Relaxed structures: R-3m NaInS2(10-14) on Pca21 CoAsS(010)

2 cells of NaInS2(10-14) on 2 of CoAsS(010), with [1-210] along [101]; the film is strained by +2.9% and −0.8% in the plane and −0.5% along its normal. The learned potential PET-MAD placed the film on the substrate, for up to three pairs of terminations. DFT then relaxed up to 6 Å on each side of the interface, with the rest of the substrate held and the rest of the film rigid, and the same atoms of each slab alone.

The interface (32 As, 32 Co, 14 In, 14 Na and 60 S atoms), relaxed in r2SCAN+rVV10:
152
Lattice="5.5386 5.544 0 -5.5386 5.544 0 0 0 53.76" pbc="T T F"
S 0.743 3.475 7.098
S -2.026 4.838 7.096
S 3.513 4.838 7.096
S 0.743 9.019 7.098
Co -2.802 2.874 7.776
Co 2.736 2.874 7.776
Co -0.032 5.437 7.776
Co -0.031 10.981 7.776
As -0.669 2.096 8.286
As -3.436 6.215 8.286
As 2.103 6.215 8.286
As -0.669 7.64 8.286
As -3.439 3.445 9.848
As 2.1 3.445 9.848
As -0.67 4.868 9.848
As -0.67 10.412 9.848
Co -0.006 2.726 10.547
Co -2.774 5.588 10.547
Co 2.765 5.588 10.547
Co -0.006 8.27 10.547
S -2.092 2.109 11.14
S -4.862 6.206 11.138
S 0.677 6.206 11.138
S -2.092 7.653 11.14
S 0.666 3.426 12.589
S -2.103 4.89 12.589
S 3.435 4.89 12.589
S 0.666 8.97 12.589
Co -2.766 2.801 13.201
Co 2.772 2.801 13.201
Co 0.003 5.515 13.201
Co 0.003 11.059 13.201
As -0.65 2.108 13.918
As -3.42 6.208 13.918
As 2.119 6.208 13.918
As -0.65 7.652 13.918
As -3.42 3.436 15.364
As 2.119 3.436 15.364
As -0.65 4.88 15.364
As -0.65 10.424 15.364
Co 0.003 2.743 16.081
Co -2.766 5.573 16.081
Co 2.772 5.573 16.081
Co 0.003 8.287 16.081
S -2.103 2.118 16.693
S -4.873 6.198 16.693
S 0.666 6.198 16.693
S -2.103 7.662 16.693
S 0.666 3.426 18.14
S -2.103 4.89 18.14
S 3.435 4.89 18.14
S 0.666 8.97 18.14
Co -2.766 2.801 18.751
Co 2.772 2.801 18.751
Co 0.003 5.515 18.751
Co 0.003 11.059 18.751
As -0.65 2.108 19.468
As -3.42 6.208 19.468
As 2.119 6.208 19.468
As -0.65 7.652 19.468
As -3.42 3.436 20.914
As 2.119 3.436 20.914
As -0.65 4.88 20.914
As -0.65 10.424 20.914
Co 0.003 2.743 21.631
Co -2.766 5.573 21.631
Co 2.772 5.573 21.631
Co 0.003 8.287 21.631
S -2.103 2.118 22.243
S -4.873 6.198 22.243
S 0.666 6.198 22.243
S -2.103 7.662 22.243
S 0.664 3.426 23.7
S -2.097 4.884 23.689
S 3.428 4.895 23.691
S 0.668 8.975 23.681
Co -2.771 2.808 24.299
Co 2.76 2.817 24.311
Co 0.002 5.504 24.312
Co -0.012 11.053 24.298
As -0.658 2.117 25.031
As -3.436 6.212 24.973
As 2.117 6.209 25.027
As -0.66 7.646 24.973
As -3.426 3.446 26.479
As 2.089 3.468 26.535
As -0.644 4.876 26.543
As 4.844 4.854 26.476
Co -2.792 5.613 27.084
Co -0.022 8.254 27.07
Co -0.012 2.699 27.203
Co 2.756 5.623 27.182
S -4.82 6.185 27.635
S -2.08 2.135 27.723
S 0.708 6.266 27.719
S -2.033 7.624 27.652
S 3.189 5.337 29.603
S 0.4 2.885 29.716
In -5.334 5.676 30.137
In -2.545 8.38 30.121
Na -2.518 2.894 30.231
Na 0.228 5.631 30.245
S 0.208 8.574 30.197
S -2.638 5.706 30.27
S 0.173 0.183 32.721
S -2.556 8.459 32.714
Na 0.122 3.033 32.758
In -2.659 5.777 32.842
Na 2.872 5.765 32.785
In 0.115 8.578 32.813
S -2.759 3.105 32.97
S 0.02 5.904 32.96
S -2.659 5.804 35.446
S 0.11 8.576 35.446
Na 0 0.352 35.555
In -2.771 3.121 35.555
Na 2.769 3.124 35.555
In -0.001 5.893 35.555
S -0.109 3.213 35.664
S 2.66 5.985 35.664
S -2.758 3.131 38.171
S 0.011 5.902 38.171
In -0.1 3.22 38.28
Na -2.868 5.994 38.28
In 2.669 5.992 38.28
Na -0.099 8.766 38.28
S -0.208 0.54 38.389
S 2.561 3.312 38.389
S -0.088 3.229 40.896
S 2.682 6.001 40.896
In -0.199 0.546 41.005
Na -2.966 3.321 41.005
In 2.571 3.319 41.005
Na -0.197 6.093 41.005
S -3.076 6.183 41.114
S -0.307 8.954 41.114
S -0.191 0.534 43.643
S 2.578 3.306 43.643
S -3.169 3.51 43.727
In -3.081 6.196 43.74
S -0.399 6.282 43.727
In -0.312 8.968 43.74
Na -0.288 3.4 43.783
Na 2.481 6.172 43.783
In -3.068 3.405 46.243
In -0.299 6.177 46.243
S -2.995 6.115 46.366
S -0.226 8.887 46.366
Na -0.388 0.726 46.52
Na 2.381 3.498 46.52
S -0.536 3.64 46.683
S 2.234 6.412 46.683

The strained slab of R-3m NaInS2(10-14) alone (14 In, 14 Na and 28 S atoms), relaxed in r2SCAN+rVV10:
56
Lattice="5.5386 5.544 0 -5.5386 5.544 0 0 0 30.24" pbc="T T F"
S 0.313 2.805 6.717
S 3.082 5.577 6.717
Na -2.606 2.946 6.88
Na 0.163 5.718 6.88
S -2.767 5.873 7.034
S 0.002 8.646 7.034
In 0.076 0.269 7.157
In 2.845 3.041 7.157
Na 0.065 3.042 9.617
Na 2.834 5.814 9.617
S -5.362 5.705 9.674
In -2.682 5.792 9.659
S -2.593 8.477 9.674
In 0.087 8.564 9.659
S -2.801 3.137 9.757
S -0.032 5.909 9.757
S -2.686 5.806 12.286
S 0.084 8.578 12.286
Na -0.026 0.353 12.395
In -2.797 3.123 12.394
Na 2.743 3.125 12.395
In -0.027 5.895 12.394
S -0.135 3.215 12.503
S 2.634 5.987 12.503
S -2.784 3.132 15.011
S -0.015 5.904 15.011
In -0.126 3.221 15.119
Na -2.894 5.996 15.12
In 2.643 5.994 15.119
Na -0.125 8.768 15.12
S -0.234 0.542 15.228
S 2.535 3.314 15.228
S -0.114 3.231 17.735
S 2.656 6.003 17.735
In -0.225 0.548 17.844
Na -2.993 3.323 17.845
In 2.544 3.32 17.844
Na -0.223 6.095 17.845
S -3.102 6.184 17.953
S -0.333 8.956 17.953
S -0.217 0.535 20.482
S 2.552 3.307 20.482
Na -0.315 3.402 20.622
S -3.195 3.512 20.566
In -3.107 6.198 20.579
Na 2.455 6.173 20.622
S -0.426 6.284 20.566
In -0.338 8.97 20.579
In -3.094 3.407 23.082
In -0.325 6.179 23.082
S -3.021 6.117 23.205
S -0.252 8.889 23.205
Na -0.414 0.727 23.359
Na 2.355 3.499 23.359
S -0.562 3.642 23.523
S 2.208 6.414 23.523
